Relaxed structures: Fm-3m Au(111) on I41/amd YVO4(110)

13 cells of Au(111) on 3 of YVO4(110), with [13-4] along [1-10]; the film is strained by +3.8% and −4.2% in the plane and +0.2% along its normal. The learned potential PET-MAD placed the film on the substrate, for up to three pairs of terminations. DFT then relaxed up to 6 Å on each side of the interface, with the rest of the substrate held and the rest of the film rigid, and the same atoms of each slab alone.

The interface (Au65O96V24Y24), relaxed in r2SCAN+rVV10:
209
Lattice="-8.5175 5.3275 0 -0.7395 -10.6549 0 0 0 44.8" pbc="T T F"
O -2.049 -9.444 6.702
O -2.013 -6.54 6.694
O -4.642 -4.116 6.702
O -4.606 -1.213 6.694
O -7.234 1.211 6.702
O -7.198 4.115 6.694
V -2.037 -7.99 7.565
V -4.629 -2.663 7.565
V -7.222 2.665 7.565
Y -6.298 -5.327 7.794
Y -0.373 -5.327 7.794
Y -2.965 0.001 7.794
O -3.47 -8.358 8.515
O -0.611 -7.622 8.525
O -6.062 -3.031 8.515
O -3.203 -2.294 8.525
O -8.655 2.297 8.515
O -5.796 3.033 8.525
O -4.717 -5.743 9.292
O -7.878 -4.906 9.286
O -1.953 -4.906 9.286
O -7.31 -0.416 9.292
O -1.385 -0.416 9.292
O -4.546 0.421 9.286
Y -7.591 -2.663 10.15
Y -1.666 -2.663 10.15
Y -4.259 2.664 10.15
V -3.332 -5.327 10.203
V -5.925 0.001 10.203
V 0 0.001 10.203
O -0.936 -9.244 11.124
O -3.131 -6.741 11.117
O -3.529 -3.916 11.124
O -5.724 -1.414 11.117
O -6.121 1.411 11.124
O -8.316 3.914 11.117
O -6.095 -6.743 11.773
O -6.493 -3.913 11.771
O -0.568 -3.913 11.771
O -8.688 -1.416 11.773
O -2.763 -1.416 11.773
O -3.16 1.415 11.771
Y -2.036 -7.991 12.703
V -6.295 -5.327 12.703
V -0.37 -5.327 12.703
Y -4.628 -2.664 12.703
V -2.962 0 12.703
Y -7.221 2.664 12.703
O -7.662 -5.763 13.632
O -1.738 -5.763 13.632
O -4.927 -4.892 13.632
O -4.33 -0.435 13.632
O -7.52 0.435 13.632
O -1.595 0.435 13.632
O -3.631 -7.556 14.286
O -8.959 -3.099 14.286
O -3.034 -3.099 14.286
O -6.223 -2.228 14.286
O -0.298 -2.228 14.286
O -5.627 2.228 14.286
Y -3.332 -5.327 15.214
V -7.591 -2.664 15.214
V -1.666 -2.664 15.214
Y -5.925 0 15.214
Y 0 0 15.214
V -4.259 2.664 15.214
O -5.205 -6.571 16.143
O -7.384 -4.084 16.143
O -1.459 -4.084 16.143
O -7.798 -1.243 16.143
O -1.873 -1.244 16.143
O -4.052 1.244 16.143
O -1.829 -9.412 16.797
O -2.243 -6.571 16.797
O -4.421 -4.084 16.797
O -4.836 -1.244 16.797
O -7.014 1.244 16.797
O -7.428 4.084 16.797
V -2.036 -7.991 17.726
Y -6.295 -5.327 17.726
Y -0.37 -5.327 17.726
V -4.628 -2.664 17.726
Y -2.962 0 17.726
V -7.221 2.664 17.726
O -3.404 -8.426 18.655
O -0.668 -7.556 18.655
O -5.996 -3.099 18.655
O -3.261 -2.228 18.655
O -8.589 2.229 18.655
O -5.854 3.099 18.655
O -4.7 -5.763 19.309
O -7.889 -4.892 19.309
O -1.964 -4.892 19.309
O -7.293 -0.435 19.309
O -1.368 -0.435 19.309
O -4.557 0.435 19.309
V -3.332 -5.327 20.238
Y -7.591 -2.664 20.238
Y -1.666 -2.664 20.238
V -5.925 0 20.238
V 0 0 20.238
Y -4.259 2.664 20.238
O -0.945 -9.24 21.166
O -3.126 -6.743 21.164
O -3.534 -3.912 21.167
O -5.72 -1.414 21.167
O -6.129 1.415 21.165
O -8.314 3.911 21.165
O -6.078 -6.74 21.824
O -6.503 -3.919 21.822
O -0.569 -3.921 21.83
O -8.675 -1.415 21.839
O -2.76 -1.408 21.832
O -3.178 1.416 21.837
V -6.291 -5.329 22.748
Y -2.037 -7.989 22.759
Y -4.625 -2.66 22.757
V -8.886 -0.003 22.766
V -2.966 0.003 22.762
Y -7.221 2.656 22.754
O -7.668 -5.766 23.662
O -1.751 -5.748 23.677
O -4.917 -4.895 23.669
O -4.33 -0.417 23.701
O -7.521 0.414 23.705
O -1.586 0.428 23.674
O -6.165 -2.226 24.347
O -5.682 2.212 24.347
O -3.568 -7.549 24.367
O -9.017 -3.098 24.363
O -3.097 -3.077 24.379
O -0.252 -2.242 24.351
V -5.009 -7.974 25.245
Y -3.34 -5.321 25.205
V -7.577 -2.69 25.247
Y -5.923 -0.004 25.24
Y -8.507 5.322 25.186
V -1.665 -2.659 25.27
O -5.159 -6.53 26.105
O -7.449 -4.145 26.099
O -1.55 -4.105 26.142
O -7.683 -1.282 26.187
O -1.745 -1.207 26.158
O -4.148 1.27 26.183
Au -4.779 -1.148 28.445
Au -6.595 0.932 28.448
Au -1.788 -8.095 28.462
Au -6.478 -6.817 28.547
Au -3.61 -6.01 28.478
Au -8.457 -4.84 28.5
Au -5.579 -3.998 28.511
Au -1.921 -0.341 28.535
Au -8.441 2.975 28.536
Au -0.894 -5.154 28.554
Au -2.886 -3.16 28.577
Au -7.523 -1.915 28.613
Au -3.809 1.747 28.588
Au -1.556 -9.733 30.902
Au -3.459 -7.684 30.903
Au -0.673 -6.869 30.914
Au -5.351 -5.633 30.906
Au -2.571 -4.816 30.939
Au -7.276 -3.596 30.897
Au -4.496 -2.755 30.937
Au -1.674 -1.966 30.906
Au -6.377 -0.695 30.925
Au -3.593 0.072 30.901
Au -8.285 1.328 30.918
Au -5.499 2.147 30.914
Au -7.399 4.218 30.936
Au -5.144 -7.269 33.272
Au -2.353 -6.45 33.272
Au -7.053 -5.22 33.272
Au -4.261 -4.401 33.272
Au -1.47 -3.581 33.272
Au -8.961 -3.171 33.272
Au -6.17 -2.352 33.272
Au -3.379 -1.532 33.272
Au -0.587 -0.712 33.272
Au -8.079 -0.303 33.272
Au -5.287 0.517 33.272
Au -2.496 1.336 33.272
Au -7.196 2.566 33.272
Au -2.026 -8.092 35.647
Au -6.726 -6.863 35.647
Au -3.935 -6.043 35.647
Au -1.143 -5.223 35.647
Au -8.635 -4.814 35.647
Au -5.843 -3.994 35.647
Au -3.052 -3.174 35.647
Au -0.26 -2.355 35.647
Au -7.752 -1.945 35.647
Au -4.961 -1.125 35.647
Au -2.169 -0.306 35.647
Au -6.869 0.924 35.647
Au -4.078 1.743 35.647
Au -1.706 -9.741 38.081
Au -3.615 -7.692 38.081
Au -0.823 -6.872 38.081
Au -5.523 -5.643 38.081
Au -2.732 -4.824 38.081
Au -7.432 -3.594 38.081
Au -4.641 -2.774 38.081
Au -1.849 -1.955 38.081
Au -6.549 -0.725 38.081
Au -3.758 0.094 38.081
Au -8.458 1.324 38.081
Au -5.666 2.143 38.081
Au -7.575 4.192 38.081

The strained slab of Fm-3m Au(111) alone (Au65), relaxed in r2SCAN+rVV10:
65
Lattice="-8.5175 5.3275 0 -0.7395 -10.6549 0 0 0 23.04" pbc="T T F"
Au -1.752 -8.079 6.754
Au -6.452 -6.85 6.755
Au -3.661 -6.031 6.755
Au -0.87 -5.212 6.755
Au -8.36 -4.8 6.754
Au -5.569 -3.981 6.755
Au -2.777 -3.161 6.755
Au -7.478 -1.933 6.754
Au -4.687 -1.113 6.757
Au -1.895 -0.292 6.755
Au -6.597 0.936 6.756
Au -3.805 1.755 6.755
Au -8.504 2.987 6.755
Au -1.487 -9.733 9.165
Au -3.396 -7.684 9.164
Au -0.605 -6.865 9.164
Au -5.306 -5.636 9.164
Au -2.514 -4.816 9.164
Au -7.214 -3.587 9.164
Au -4.423 -2.768 9.165
Au -1.631 -1.947 9.164
Au -6.331 -0.718 9.165
Au -3.539 0.102 9.165
Au -8.24 1.331 9.164
Au -5.448 2.151 9.164
Au -7.357 4.2 9.165
Au -5.043 -7.276 11.522
Au -2.252 -6.456 11.522
Au -6.952 -5.227 11.522
Au -4.16 -4.407 11.522
Au -1.369 -3.588 11.522
Au -8.861 -3.178 11.522
Au -6.069 -2.358 11.522
Au -3.278 -1.539 11.522
Au -0.486 -0.719 11.522
Au -7.978 -0.309 11.522
Au -5.186 0.51 11.522
Au -2.395 1.33 11.522
Au -7.095 2.559 11.522
Au -1.925 -8.099 13.896
Au -6.625 -6.869 13.896
Au -3.834 -6.05 13.896
Au -1.042 -5.23 13.896
Au -8.534 -4.82 13.896
Au -5.742 -4 13.896
Au -2.951 -3.181 13.896
Au -7.651 -1.951 13.896
Au -4.86 -1.132 13.896
Au -2.068 -0.312 13.896
Au -6.769 0.917 13.896
Au -3.977 1.737 13.896
Au -8.677 2.966 13.896
Au -1.605 -9.748 16.331
Au -3.514 -7.699 16.331
Au -0.722 -6.879 16.331
Au -5.422 -5.65 16.331
Au -2.631 -4.83 16.331
Au -7.331 -3.601 16.331
Au -4.54 -2.781 16.331
Au -1.748 -1.961 16.331
Au -6.448 -0.732 16.331
Au -3.657 0.088 16.331
Au -8.357 1.317 16.331
Au -5.566 2.137 16.331
Au -7.474 4.186 16.331
